Relaxed point defects in AgGa2MgZnNaS6 (C2)

Each is one defect in a periodic cell, named by the atoms that it adds and removes. Nearby atoms may have rearranged, and its site needn't be the most stable one. Unless it was free, the lattice is the bulk crystal's, which may come from another functional.

Ag in place of one Zn atom (Ag5Ga8Mg4Na4S24Zn3, charge -1), relaxed in r2SCAN:
48
Lattice="-2.9476 -8.0658 5.5612 2.9476 -8.0658 -5.5612 11.7072 0 0.001" pbc="T T T"
S 7.106 -8.188 -4.134
S 12.969 -8.113 -4.148
Na 2.897 -9.58 -2.759
Na 8.813 -9.618 -2.786
Ga 5.863 -6.904 -2.779
Ga 11.653 -6.862 -2.81
Mg 2.914 -4.197 -2.801
Mg 8.8 -4.164 -2.775
S 10.059 -13.552 -1.467
S 10.332 -8.01 -1.505
S 1.282 -5.483 -1.462
S 7.139 -5.454 -1.462
S 4.299 -13.552 -1.406
S 4.603 -8.148 -1.412
S 1.485 -11.138 -1.208
S 7.251 -11.014 -1.187
S 4.309 -2.964 -1.161
S 10.212 -2.941 -1.173
Ag 5.852 -15.062 -0.003
Ag 11.707 -14.946 -0.002
Ga 2.966 -12.285 -0.011
Ga 8.737 -12.287 0.007
Ag 0.006 -9.457 0.006
Zn 5.85 -9.508 -0.006
Ag 8.753 -6.851 0.023
Ag 2.958 -6.841 -0.029
Ga 5.854 -4.183 -0.005
Ga 11.705 -4.217 -0.001
Zn 2.897 -1.42 -0.016
Zn 8.807 -1.417 0.004
S 10.219 -11.139 1.201
S 4.452 -11.012 1.182
S 7.396 -2.961 1.152
S 1.493 -2.941 1.166
S 7.404 -13.555 1.402
S 7.097 -8.148 1.402
S 1.645 -13.552 1.462
S 1.379 -7.998 1.503
S 4.569 -5.451 1.456
S 10.419 -5.482 1.458
Na 8.803 -9.581 2.746
Na 2.889 -9.618 2.779
Ga 0.049 -6.858 2.807
Ga 5.841 -6.903 2.773
Mg 2.903 -4.165 2.768
Mg 8.787 -4.194 2.795
S 4.596 -8.186 4.126
S -1.268 -8.115 4.138

Ag in place of one Ga atom (Ag5Ga7Mg4Na4S24Zn4, charge -2), relaxed in r2SCAN:
48
Lattice="-2.9476 -8.0658 5.5612 2.9476 -8.0658 -5.5612 11.7072 0 0.001" pbc="T T T"
S 12.924 -8.24 -4.227
S 7.228 -8.04 -4.126
Na 2.954 -9.645 -2.878
Ga 5.865 -6.899 -2.777
Ga 11.843 -6.907 -2.787
Mg 2.974 -4.175 -2.792
Mg 8.746 -4.166 -2.823
Na 8.775 -9.579 -2.742
S 1.469 -5.569 -1.592
S 4.186 -13.535 -1.489
S 10.081 -13.559 -1.412
S 4.605 -8.175 -1.431
S 10.491 -8.136 -1.448
S 7.146 -5.5 -1.449
S 9.956 -2.873 -1.305
S 1.393 -10.983 -1.174
S 4.404 -2.943 -1.191
S 7.307 -11.027 -1.11
Ga 2.899 -12.272 -0.056
Zn 8.683 -1.44 -0.13
Ag 0.004 -15.077 0.001
Ag 5.855 -14.777 0.001
Zn 5.855 -9.495 -0.001
Zn 0.002 -9.446 0
Ag 2.908 -6.925 0
Ag 8.802 -6.931 -0.005
Ga 5.856 -4.21 0.001
Ag 11.702 -4.154 0.007
Ga 8.812 -12.273 0.057
Zn 3.029 -1.444 0.129
S 4.405 -11.027 1.111
S 10.32 -10.984 1.174
S 7.31 -2.943 1.19
S 1.756 -2.879 1.303
S 1.63 -13.559 1.414
S 7.105 -8.176 1.431
S 1.219 -8.132 1.447
S 4.565 -5.5 1.449
S 7.525 -13.535 1.49
S 10.235 -5.576 1.595
Na 2.935 -9.576 2.739
Ga -0.132 -6.908 2.789
Ga 5.846 -6.899 2.777
Mg 2.966 -4.168 2.824
Mg 8.736 -4.174 2.795
Na 8.761 -9.642 2.876
S 4.482 -8.039 4.127
S -1.211 -8.241 4.23

Ag in place of one Ga atom (Ag5Ga7Mg4Na4S24Zn4, charge -1, atomic moments summing to 0.7 μB), relaxed in r2SCAN:
48
Lattice="-2.9476 -8.0658 5.5612 2.9476 -8.0658 -5.5612 11.7072 0 0.001" pbc="T T T"
S 12.928 -8.219 -4.2
S 7.201 -8.082 -4.134
Na 2.937 -9.647 -2.865
Ga 5.867 -6.901 -2.792
Ga 11.805 -6.885 -2.788
Mg 2.992 -4.171 -2.821
Mg 8.721 -4.186 -2.846
Na 8.8 -9.563 -2.742
S 1.449 -5.521 -1.574
S 4.204 -13.536 -1.472
S 10.075 -13.569 -1.406
S 4.6 -8.179 -1.445
S 10.483 -8.102 -1.42
S 7.154 -5.519 -1.442
S 9.967 -2.905 -1.298
S 1.391 -10.986 -1.17
S 4.398 -2.958 -1.194
S 7.312 -11.008 -1.116
Ag 2.916 -6.926 -0.051
Zn 8.687 -1.456 -0.077
Ag 0.002 -15.078 0
Ag 5.856 -14.843 0.002
Ga 2.903 -12.266 -0.049
Ga 8.808 -12.266 0.049
Zn 5.856 -9.489 0
Zn 0.002 -9.445 0
Ga 5.855 -4.222 0
Ag 0.002 -4.109 0
Ag 8.795 -6.927 0.052
Zn 3.022 -1.457 0.076
S 4.4 -11.008 1.115
S 10.32 -10.986 1.17
S 7.313 -2.958 1.194
S 1.743 -2.905 1.299
S 1.636 -13.569 1.406
S 7.111 -8.179 1.446
S 1.228 -8.102 1.421
S 4.558 -5.518 1.443
S 7.507 -13.535 1.473
S 10.262 -5.521 1.574
Na 2.913 -9.563 2.741
Ga -0.094 -6.885 2.789
Ga 5.845 -6.9 2.793
Mg 2.99 -4.186 2.847
Mg 8.719 -4.17 2.821
Na 8.772 -9.649 2.865
S 4.509 -8.081 4.134
S -1.218 -8.22 4.2

Mg in place of one S atom (Ag4Ga8Mg5Na4S23Zn4, charge +2), relaxed in r2SCAN:
48
Lattice="-2.9476 -8.0658 5.5612 2.9476 -8.0658 -5.5612 11.7072 0 0.001" pbc="T T T"
S 6.997 -8.101 -4.213
S 13.085 -8.212 -4.088
Ga 5.451 -7.071 -2.958
Na 8.683 -9.453 -2.776
Ga 11.769 -6.918 -2.825
Mg 8.814 -4.382 -2.705
Na 3.222 -9.263 -2.514
S 10.158 -13.611 -1.555
S 4.206 -13.63 -1.508
S 10.487 -8.137 -1.464
S 1.281 -5.39 -1.513
S 7.023 -5.484 -1.406
S 7.299 -11.18 -1.292
S 1.536 -10.932 -1.27
S 10.136 -2.964 -1.203
S 4.29 -2.944 -1.165
Mg 5.428 -7.12 -0.377
Ag 8.853 -6.785 -0.169
Ag 11.692 -15.068 -0.056
Ga 8.861 -12.386 -0.073
Ga 2.883 -12.348 -0.112
Zn 11.732 -9.529 -0.111
Ag 5.826 -14.975 0.004
Ga 11.668 -4.139 0
Ga 5.914 -3.994 -0.024
Zn 2.861 -1.431 -0.041
Zn 8.845 -1.426 0.05
Zn 6.119 -10.202 0.343
Ag 2.575 -6.563 0.253
S 10.274 -11.012 1.035
S 6.937 -8.213 1.183
S 1.432 -2.878 1.208
S 7.347 -2.836 1.239
S 1.505 -13.501 1.309
S 4.373 -11.213 1.267
S 7.523 -13.595 1.392
S 1.229 -8.237 1.41
S 4.59 -5.531 1.38
S 10.394 -5.494 1.413
Mg -0.03 -12.164 2.699
Na 8.693 -9.637 2.654
Ga -0.071 -6.96 2.739
Mg 2.803 -4.242 2.687
Mg 8.84 -4.1 2.736
Na 2.925 -9.609 2.81
Ga 5.837 -6.962 2.853
S -1.348 -8.237 4.046
S 4.598 -8.182 4.19

Mg in place of one S atom (Ag4Ga8Mg5Na4S23Zn4, charge +4), loosely relaxed in r2SCAN:
48
Lattice="-2.9476 -8.0658 5.5612 2.9476 -8.0658 -5.5612 11.7072 0 0.001" pbc="T T T"
S 12.997 -8.179 -4.108
S 6.886 -8.334 -3.979
Ga 6.225 -6.337 -3.542
Na 3.225 -9.34 -2.854
Ga 11.733 -6.898 -2.801
Na 8.807 -9.597 -2.728
Mg 8.92 -4.328 -2.625
S 10.142 -13.596 -1.566
S 10.428 -8.095 -1.451
S 6.992 -5.557 -1.482
S 1.282 -5.404 -1.527
S 4.166 -13.649 -1.447
S 1.527 -10.794 -1.375
S 7.278 -11.204 -1.284
S 4.299 -2.865 -1.262
S 10.16 -2.912 -1.148
Ga 2.824 -12.204 -0.251
Mg 5.693 -7.073 -0.191
Ag 11.599 -15.104 -0.087
Ga 8.847 -12.399 -0.071
Zn 11.706 -9.467 -0.131
Zn 2.791 -1.475 -0.106
Ga 11.66 -4.187 -0.001
Ga 5.783 -3.939 -0.035
Zn 8.767 -1.38 0.025
Ag 8.839 -7.044 0.13
Ag 5.626 -14.926 0.292
Ag 2.527 -6.537 0.296
Zn 6.117 -10.345 0.409
S 10.316 -11.048 0.979
S 7.341 -2.914 1.142
S 1.478 -13.452 1.191
S 1.521 -3.014 1.164
S 4.34 -11.322 1.311
S 6.909 -8.344 1.332
S 4.592 -5.572 1.329
S 7.486 -13.574 1.413
S 1.201 -8.235 1.421
S 10.375 -5.503 1.43
Mg -0.062 -12.144 2.701
Na 8.8 -9.739 2.681
Na 2.989 -9.549 2.739
Ga -0.093 -6.969 2.748
Mg 2.807 -4.328 2.745
Mg 8.827 -4.095 2.717
Ga 5.798 -6.977 2.964
S -1.377 -8.21 4.083
S 4.45 -8.079 4.291

Mg in place of one S atom (Ag4Ga8Mg5Na4S23Zn4, charge -2), relaxed in r2SCAN:
48
Lattice="-2.9476 -8.0658 5.5612 2.9476 -8.0658 -5.5612 11.7072 0 0.001" pbc="T T T"
S 7.292 -8.014 -4.409
S 12.916 -8.462 -4.329
Ga 5.558 -7.238 -3.142
Ga 11.992 -7.121 -2.801
Mg 2.935 -4.404 -2.83
Mg 8.831 -4.424 -2.721
Na 8.551 -9.46 -2.628
Na 3.143 -9.007 -2.53
S 2.097 -6.356 -1.707
S 4.182 -13.515 -1.567
S 10.077 -13.382 -1.478
S 10.486 -8.139 -1.433
S 1.472 -10.826 -1.26
S 7.051 -5.429 -1.329
S 9.884 -2.901 -1.294
S 4.224 -3.009 -1.222
S 7.102 -10.994 -0.978
Mg 5.684 -7.242 -0.485
Ga 0.314 -4.063 -0.281
Ga 2.804 -12.321 -0.153
Zn 8.545 -1.435 -0.217
Ag 11.518 -15.119 -0.11
Ag 5.973 -14.661 -0.075
Zn 11.661 -9.521 0.019
Ag 8.937 -6.709 -0.004
Ga 5.8 -4.047 0.021
Zn 2.954 -1.386 -0.006
Ga 8.733 -12.227 0.053
Zn 5.077 -9.661 0.204
Ag 3.196 -7.849 0.182
S 1.49 -13.603 1.145
S 10.289 -11.047 1.218
S 7.173 -2.759 1.235
S 4.278 -11.442 1.347
S 7.131 -8.003 1.369
S 4.522 -5.481 1.384
S 1.126 -8.241 1.527
S 10.389 -5.34 1.503
S 1.627 -2.555 1.465
S 7.679 -13.627 1.567
Ga -0.166 -6.849 2.741
Mg 8.791 -3.974 2.693
Na 2.898 -9.684 2.798
Na 8.632 -9.651 2.78
Ga 5.903 -6.764 2.787
Mg 2.896 -4.059 2.781
S 4.482 -7.98 3.992
S -1.34 -8.194 4.1

Mg in place of one S atom (Ag4Ga8Mg5Na4S23Zn4, charge +1, atomic moments summing to 0.5 μB), relaxed in r2SCAN:
48
Lattice="-2.9476 -8.0658 5.5612 2.9476 -8.0658 -5.5612 11.7072 0 0.001" pbc="T T T"
S 7.006 -8.073 -4.229
S 13.106 -8.252 -4.052
Ga 5.383 -7.034 -3.026
Na 8.65 -9.472 -2.764
Ga 11.782 -6.933 -2.816
Mg 8.82 -4.405 -2.713
Na 3.336 -9.229 -2.432
S 4.198 -13.608 -1.52
S 10.16 -13.562 -1.523
S 10.472 -8.134 -1.459
S 1.309 -5.412 -1.496
S 7.022 -5.526 -1.41
S 1.542 -10.881 -1.307
S 7.25 -11.151 -1.241
S 10.136 -3.003 -1.172
S 4.311 -2.945 -1.178
Mg 5.452 -7.279 -0.418
Ga 2.892 -12.283 -0.119
Ga 8.82 -12.335 -0.061
Zn 11.724 -9.528 -0.109
Ag 8.832 -6.823 -0.099
Ag 11.67 -15.081 -0.038
Ag 5.836 -14.978 -0.029
Ga 11.691 -4.157 0.02
Ga 5.908 -4.058 -0.032
Zn 2.891 -1.432 -0.039
Zn 5.764 -9.929 0.063
Zn 8.848 -1.432 0.057
Ag 2.61 -6.648 0.241
S 10.273 -10.996 1.056
S 1.478 -13.442 1.23
S 1.455 -2.884 1.214
S 7.328 -2.849 1.227
S 4.398 -11.269 1.284
S 7.023 -8.185 1.275
S 7.539 -13.616 1.405
S 1.214 -8.256 1.437
S 4.599 -5.563 1.365
S 10.398 -5.496 1.43
Mg -0.02 -12.164 2.695
Na 8.667 -9.679 2.684
Mg 2.85 -4.238 2.699
Mg 8.835 -4.084 2.739
Na 2.976 -9.613 2.791
Ga -0.077 -6.963 2.76
Ga 5.907 -6.947 2.845
S -1.357 -8.247 4.06
S 4.637 -8.164 4.186

Mg in place of one S atom (Ag4Ga8Mg5Na4S23Zn4, charge +3, atomic moments summing to 0.5 μB), relaxed in r2SCAN:
48
Lattice="-2.9476 -8.0658 5.5612 2.9476 -8.0658 -5.5612 11.7072 0 0.001" pbc="T T T"
S 7.004 -8.147 -4.168
S 13.064 -8.217 -4.086
Ga 5.737 -6.729 -3.092
Na 8.727 -9.518 -2.764
Ga 11.759 -6.922 -2.819
Mg 8.859 -4.359 -2.718
Na 3.249 -9.277 -2.62
S 10.156 -13.606 -1.558
S 4.182 -13.65 -1.468
S 10.471 -8.137 -1.466
S 1.281 -5.401 -1.514
S 7.022 -5.503 -1.419
S 7.288 -11.198 -1.299
S 1.543 -10.891 -1.294
S 10.146 -2.97 -1.194
S 4.283 -2.903 -1.176
Mg 5.485 -7.105 -0.33
Ag 11.645 -15.083 -0.067
Ga 8.854 -12.392 -0.074
Ga 2.881 -12.29 -0.14
Zn 11.724 -9.514 -0.114
Ag 8.848 -6.899 -0.055
Ag 5.819 -14.978 0.008
Ga 11.659 -4.17 0.003
Ga 5.848 -3.975 -0.007
Zn 2.807 -1.446 -0.044
Zn 8.846 -1.429 0.039
Ag 2.554 -6.558 0.269
Zn 6.127 -10.241 0.35
S 10.272 -11.014 1.016
S 6.932 -8.244 1.202
S 1.452 -2.93 1.204
S 7.352 -2.872 1.198
S 1.456 -13.454 1.285
S 4.367 -11.222 1.283
S 7.519 -13.606 1.387
S 1.209 -8.233 1.416
S 4.584 -5.549 1.37
S 10.376 -5.504 1.423
Mg -0.076 -12.119 2.723
Na 8.716 -9.66 2.663
Ga -0.089 -6.965 2.747
Mg 2.788 -4.285 2.717
Mg 8.839 -4.097 2.739
Na 2.923 -9.588 2.785
Ga 5.839 -6.969 2.878
S -1.368 -8.228 4.068
S 4.584 -8.191 4.196

Mg in place of one Ag atom (Ag3Ga8Mg5Na4S24Zn4, charge +1), loosely relaxed in r2SCAN:
48
Lattice="-2.9476 -8.0658 5.5612 2.9476 -8.0658 -5.5612 11.7072 0 0.001" pbc="T T T"
S 7.106 -8.134 -4.152
S 13.068 -8.089 -4.203
Na 2.919 -9.628 -2.751
Na 8.777 -9.586 -2.785
Ga 5.852 -6.927 -2.752
Ga 11.753 -6.871 -2.785
Mg 8.789 -4.182 -2.784
Mg 2.934 -4.138 -2.738
S 4.214 -13.56 -1.454
S 10.493 -8.153 -1.459
S 7.131 -5.475 -1.463
S 10.147 -13.584 -1.44
S 4.583 -8.166 -1.398
S 1.325 -5.489 -1.433
S 1.388 -11.042 -1.154
S 7.278 -11.042 -1.162
S 10.201 -2.952 -1.173
S 4.332 -2.92 -1.151
Ag 8.784 -6.922 -0.05
Ag 5.853 -14.974 -0.002
Mg 11.707 -14.911 -0.002
Ga 2.924 -12.273 -0.017
Ga 8.783 -12.271 0.012
Zn 0.001 -9.478 -0.005
Zn 5.85 -9.52 -0.001
Ag 2.925 -6.923 0.05
Ga 5.852 -4.187 -0.003
Ga 11.706 -4.206 -0.004
Zn 2.905 -1.429 0.029
Zn 8.8 -1.426 -0.029
S 7.372 -2.921 1.147
S 4.424 -11.043 1.16
S 10.319 -11.041 1.151
S 1.502 -2.956 1.171
S 1.557 -13.582 1.435
S 7.491 -13.558 1.447
S 7.122 -8.168 1.393
S 10.383 -5.485 1.429
S 1.212 -8.152 1.455
S 4.576 -5.474 1.46
Na 8.787 -9.628 2.748
Ga 5.853 -6.929 2.748
Mg 8.77 -4.139 2.735
Na 2.927 -9.582 2.783
Ga -0.051 -6.873 2.782
Mg 2.917 -4.183 2.782
S -1.361 -8.092 4.202
S 4.6 -8.133 4.15

Zn in place of one S atom (Ag4Ga8Mg4Na4S23Zn5, charge +2), relaxed in r2SCAN:
48
Lattice="-2.9476 -8.0658 5.5612 2.9476 -8.0658 -5.5612 11.7072 0 0.001" pbc="T T T"
S 13.096 -8.217 -4.062
S 6.956 -8.11 -4.099
Na 8.725 -9.498 -2.791
Ga 11.769 -6.918 -2.814
Ga 5.654 -6.826 -2.82
Mg 8.852 -4.298 -2.743
Na 3.262 -9.22 -2.46
S 10.163 -13.638 -1.56
S 4.204 -13.661 -1.478
S 10.493 -8.155 -1.461
S 1.278 -5.393 -1.494
S 7.099 -5.44 -1.439
S 7.306 -11.213 -1.323
S 1.536 -10.955 -1.266
S 10.187 -2.914 -1.227
S 4.283 -2.915 -1.122
Zn 5.219 -7.294 -0.474
Ag 8.861 -6.825 -0.153
Ga 2.882 -12.354 -0.094
Ga 8.857 -12.412 -0.082
Zn 11.733 -9.549 -0.105
Ag 11.716 -15.067 -0.02
Ga 11.666 -4.132 0.002
Ga 5.898 -4.041 -0.029
Zn 2.822 -1.416 0.018
Zn 8.866 -1.42 0.046
Ag 5.794 -15.021 0.057
Zn 6.099 -10.172 0.249
Ag 2.632 -6.679 0.158
S 10.254 -11.021 1.034
S 6.838 -8.143 1.064
S 4.375 -11.174 1.232
S 1.413 -2.882 1.245
S 7.367 -2.876 1.203
S 4.581 -5.55 1.34
S 7.517 -13.608 1.392
S 1.502 -13.484 1.386
S 1.234 -8.249 1.409
S 10.396 -5.504 1.406
Na 8.667 -9.535 2.57
Mg -0.06 -12.115 2.745
Ga -0.064 -6.968 2.738
Mg 2.795 -4.285 2.674
Mg 8.837 -4.122 2.735
Na 2.929 -9.612 2.827
Ga 5.801 -6.945 2.818
S -1.346 -8.241 4.054
S 4.602 -8.174 4.195

Zn in place of one S atom (Ag4Ga8Mg4Na4S23Zn5, charge +4), loosely relaxed in r2SCAN:
48
Lattice="-2.9476 -8.0658 5.5612 2.9476 -8.0658 -5.5612 11.7072 0 0.001" pbc="T T T"
S 12.993 -8.218 -4.052
S 6.837 -8.338 -3.994
Ga 6.097 -6.381 -3.575
Na 8.771 -9.582 -2.76
Ga 11.724 -6.892 -2.787
Na 3.336 -9.203 -2.744
Mg 8.925 -4.31 -2.671
S 10.126 -13.603 -1.58
S 6.894 -5.404 -1.633
S 10.416 -8.131 -1.463
S 1.252 -5.391 -1.51
S 4.173 -13.65 -1.442
S 1.551 -10.759 -1.416
S 7.275 -11.244 -1.349
S 4.226 -2.813 -1.276
S 10.124 -2.922 -1.128
Ga 2.837 -12.169 -0.277
Ag 11.523 -15.116 -0.057
Ga 8.827 -12.409 -0.089
Zn 11.729 -9.49 -0.146
Zn 2.705 -1.472 -0.095
Zn 6.403 -6.845 -0.047
Ga 11.637 -4.177 0.022
Ga 5.678 -3.902 -0.034
Zn 8.755 -1.384 0.054
Ag 5.604 -14.954 0.273
Zn 6.091 -10.307 0.283
Ag 2.49 -6.564 0.3
Ag 9.067 -7.306 0.401
S 10.309 -11.064 0.954
S 1.433 -13.417 1.115
S 7.291 -2.932 1.123
S 4.643 -5.689 1.205
S 1.473 -2.997 1.209
S 4.351 -11.268 1.263
S 7.48 -13.595 1.396
S 6.951 -8.405 1.387
S 1.157 -8.238 1.442
S 10.364 -5.478 1.478
Mg -0.079 -12.164 2.693
Na 8.837 -9.842 2.742
Na 2.979 -9.542 2.719
Mg 2.819 -4.393 2.674
Mg 8.794 -4.059 2.732
Ga -0.104 -6.965 2.787
Ga 5.771 -6.977 2.966
S -1.436 -8.182 4.095
S 4.447 -8.096 4.293

Zn in place of one S atom (Ag4Ga8Mg4Na4S23Zn5, charge -2), loosely relaxed in r2SCAN:
48
Lattice="-2.9476 -8.0658 5.5612 2.9476 -8.0658 -5.5612 11.7072 0 0.001" pbc="T T T"
S 7.379 -8.556 -4.103
S 12.695 -8.382 -4.072
Ga 5.844 -7.124 -2.954
Na 3.039 -9.429 -2.841
Mg 8.769 -4.213 -2.774
Na 9.069 -9.819 -2.664
Ga 11.601 -6.937 -2.732
S 4.492 -13.386 -1.603
S 9.999 -13.419 -1.507
S 7.2 -5.62 -1.515
S 1.247 -5.53 -1.464
S 4.271 -3.175 -1.423
S 1.396 -10.801 -1.255
S 4.75 -8.286 -1.271
S 10.33 -8.052 -1.276
S 10.225 -2.938 -1.237
S 7.286 -10.96 -1.115
Ga 5.834 -4.339 -0.197
Ag 2.905 -7.033 -0.119
Zn 3.117 -1.471 -0.135
Zn 8.653 -1.512 -0.146
Ag 5.686 -15.014 0.009
Ga 2.905 -12.3 0.017
Zn 11.67 -9.459 -0.006
Ga 11.714 -4.195 -0.025
Ga 8.749 -12.198 0.07
Zn 5.937 -9.515 0.203
Ag 8.711 -6.773 0.178
Ag 10.989 -14.51 0.598
Zn 1.676 -14.106 0.927
S 7.343 -3.093 1.002
S 1.532 -2.856 1.028
S 4.495 -11.006 1.234
S 10.18 -10.87 1.249
S 4.517 -5.491 1.345
S 7.443 -13.579 1.435
S 1.202 -8.126 1.459
S 10.457 -5.398 1.518
S 7.202 -8.146 1.616
Mg -0.076 -12.57 2.413
Mg 3.039 -3.976 2.636
Na 2.894 -9.611 2.756
Ga 5.799 -6.834 2.761
Mg 8.812 -4.067 2.789
Ga 0.145 -6.734 2.865
Na 9.007 -9.328 3.142
S 4.52 -8.085 4.113
S -1.089 -7.709 4.518

Zn in place of one S atom (Ag4Ga8Mg4Na4S23Zn5, charge -4), loosely relaxed in r2SCAN:
48
Lattice="-2.9476 -8.0658 5.5612 2.9476 -8.0658 -5.5612 11.7072 0 0.001" pbc="T T T"
S 7.312 -8.583 -4.142
S 12.85 -8.263 -4.098
Ga 6.01 -7.041 -2.846
Ga 11.628 -6.941 -2.762
Na 9.036 -9.893 -2.741
Na 3.112 -9.301 -2.749
Mg 8.866 -4.22 -2.745
Mg 11.903 -12.138 -2.581
S 9.99 -13.461 -1.543
S 4.502 -13.435 -1.494
S 7.497 -5.753 -1.531
S 1.218 -5.543 -1.45
S 10.38 -8.132 -1.356
S 7.169 -10.987 -1.209
S 4.85 -8.219 -1.187
S 10.341 -2.914 -1.236
S 1.558 -10.749 -1.15
Ga 5.922 -3.984 -0.412
Ga 8.66 -12.24 -0.107
Ag 3.002 -6.902 -0.06
Zn 2.85 -1.324 -0.082
Ag 5.759 -15.139 -0.003
Zn 0.035 -9.42 0.009
Ga 0.008 -4.211 0.026
Zn 8.756 -1.558 -0.013
Ga 2.991 -12.261 0.167
Zn 6.007 -9.507 0.257
Ag 8.792 -6.912 0.264
Ag 11.116 -14.407 0.49
S 10.022 -10.837 0.968
Zn 1.695 -13.94 1.209
S 7.667 -3.123 1.222
S 1.467 -2.896 1.183
S 7.455 -13.59 1.383
S 4.551 -10.929 1.357
S 4.624 -5.497 1.388
S 1.239 -8.016 1.458
S 10.472 -5.429 1.569
S 7.309 -8.262 1.738
Mg -0.34 -12.42 2.334
Mg 3.02 -4.15 2.606
Ga 5.796 -6.924 2.742
Na 2.716 -9.726 2.919
Ga 0.12 -6.736 2.952
Na 9.376 -9.489 3.177
S 0.361 -10.609 3.665
S 4.573 -8.232 4.133
S -1.277 -7.461 4.623

Zn in place of one S atom (Ag4Ga8Mg4Na4S23Zn5, charge +1, atomic moments summing to 0.6 μB), relaxed in r2SCAN:
48
Lattice="-2.9476 -8.0658 5.5612 2.9476 -8.0658 -5.5612 11.7072 0 0.001" pbc="T T T"
S 13.092 -8.227 -4.066
S 6.998 -8.078 -4.116
Na 8.707 -9.522 -2.783
Ga 11.774 -6.931 -2.804
Ga 5.705 -6.79 -2.773
Mg 8.906 -4.275 -2.738
Na 3.276 -9.256 -2.484
S 10.133 -13.581 -1.555
S 4.199 -13.635 -1.483
S 10.482 -8.158 -1.453
S 1.312 -5.43 -1.477
S 7.17 -5.406 -1.457
S 7.245 -11.151 -1.251
S 1.522 -10.944 -1.271
S 10.242 -2.903 -1.209
S 4.305 -2.914 -1.135
Zn 5.026 -7.672 -0.567
Ga 8.816 -12.361 -0.068
Ga 2.875 -12.331 -0.075
Zn 11.715 -9.557 -0.091
Ag 8.847 -6.822 -0.12
Ag 5.821 -15.032 0.005
Ag 11.677 -15.018 -0.021
Ga 0.003 -4.141 0.011
Ga 5.902 -4.102 -0.048
Zn 2.868 -1.394 0.017
Zn 8.857 -1.422 0.028
Zn 5.818 -9.977 0.124
Ag 2.649 -6.766 0.188
S 10.257 -11.025 1.068
S 6.926 -8.108 1.101
S 1.46 -2.887 1.238
S 7.356 -2.875 1.182
S 4.38 -11.249 1.281
S 4.562 -5.546 1.329
S 7.53 -13.62 1.4
S 1.515 -13.484 1.373
S 10.402 -5.485 1.413
S 1.19 -8.275 1.452
Na 8.674 -9.509 2.567
Mg -0.031 -12.138 2.747
Mg 2.846 -4.269 2.699
Mg 8.822 -4.103 2.729
Na 2.96 -9.618 2.808
Ga -0.077 -6.952 2.763
Ga 5.844 -6.925 2.755
S -1.356 -8.215 4.09
S 4.639 -8.155 4.157

Zn in place of one S atom (Ag4Ga8Mg4Na4S23Zn5, charge +3, atomic moments summing to 0.6 μB), relaxed in r2SCAN:
48
Lattice="-2.9476 -8.0658 5.5612 2.9476 -8.0658 -5.5612 11.7072 0 0.001" pbc="T T T"
S 12.969 -8.219 -4.09
Ga 6.468 -6.521 -3.61
Na 8.409 -9.343 -3.101
Mg 2.949 -4.281 -2.872
Ga 11.681 -6.97 -2.772
Mg 8.89 -4.157 -2.757
Na 3.242 -9.198 -2.678
S 5.838 -8.467 -2.573
S 10.183 -13.646 -1.579
S 10.312 -8.295 -1.576
S 4.184 -13.577 -1.508
S 1.223 -5.481 -1.486
S 7.133 -5.348 -1.494
S 1.496 -10.804 -1.389
S 7.438 -11.223 -1.326
S 4.334 -2.958 -1.293
S 10.181 -2.858 -1.172
Zn 6.593 -7.445 -0.749
Zn 2.58 -1.88 -0.35
Ga 2.841 -12.155 -0.22
Ga 8.903 -12.446 -0.075
Zn 11.628 -9.573 -0.14
Ga 11.6 -4.216 -0.006
Ga 5.82 -4.092 -0.013
Zn 8.721 -1.371 -0.002
Ag 11.61 -15.021 0.087
Ag 5.617 -14.675 0.225
Zn 6.156 -10.165 0.176
Ag 9.108 -7.095 0.163
Ag 2.552 -6.613 0.32
S 10.326 -11.12 1.085
S 1.654 -13.481 1.212
S 4.388 -11.086 1.161
S 1.408 -3.03 1.218
S 7.233 -2.818 1.172
S 6.99 -8.257 1.311
S 4.567 -5.595 1.285
S 1.095 -8.26 1.383
S 7.514 -13.563 1.455
S 10.343 -5.463 1.512
Na 8.866 -9.599 2.723
Na 2.949 -9.488 2.726
Mg 2.922 -4.305 2.69
Mg 8.725 -4.013 2.721
Ga -0.071 -6.966 2.775
Ga 5.749 -6.895 2.827
S -1.28 -8.139 4.273
S 4.458 -8.001 4.251

Zn in place of one S atom (Ag4Ga8Mg4Na4S23Zn5, charge -1, atomic moments summing to 0.6 μB), relaxed in r2SCAN:
48
Lattice="-2.9476 -8.0658 5.5612 2.9476 -8.0658 -5.5612 11.7072 0 0.001" pbc="T T T"
S 7.208 -8.343 -4.124
S 12.729 -8.39 -4.009
Mg 2.95 -4.562 -3.047
Na 8.955 -9.665 -2.772
Na 3.038 -9.521 -2.806
Ga 5.704 -7.073 -2.806
Mg 8.77 -4.216 -2.787
Ga 11.587 -6.95 -2.702
S 4.485 -13.381 -1.642
S 10.053 -13.453 -1.473
S 7.124 -5.584 -1.535
S 1.255 -5.549 -1.457
S 4.272 -3.133 -1.381
S 10.329 -8.094 -1.26
S 1.406 -10.847 -1.219
S 4.677 -8.301 -1.22
S 10.22 -2.931 -1.245
S 7.332 -10.952 -1.135
Ga 5.825 -4.296 -0.146
Zn 8.688 -1.502 -0.116
Zn 3.042 -1.438 -0.143
Ag 5.717 -14.967 -0.016
Ga 2.977 -12.286 -0.036
Zn 11.677 -9.493 0.017
Ag 2.875 -7.003 -0.049
Ga 11.714 -4.18 -0.042
Ga 8.768 -12.217 0.063
Ag 8.695 -6.758 0.118
Zn 5.978 -9.527 0.19
Ag 11.042 -14.646 0.525
Zn 1.77 -14.128 0.807
S 7.331 -3.049 1.039
S 1.539 -2.861 1.025
S 4.51 -11.006 1.205
S 10.269 -10.994 1.264
S 7.454 -13.587 1.441
S 4.548 -5.498 1.376
S 1.188 -8.148 1.481
S 10.44 -5.383 1.478
S 7.216 -8.14 1.588
Mg 3.059 -3.983 2.632
Na 2.918 -9.614 2.755
Ga 5.827 -6.86 2.784
Ga 0.119 -6.716 2.822
Mg 8.808 -4.054 2.79
Na 9.024 -9.388 3.057
S 4.54 -8.097 4.138
S -1.149 -7.696 4.459
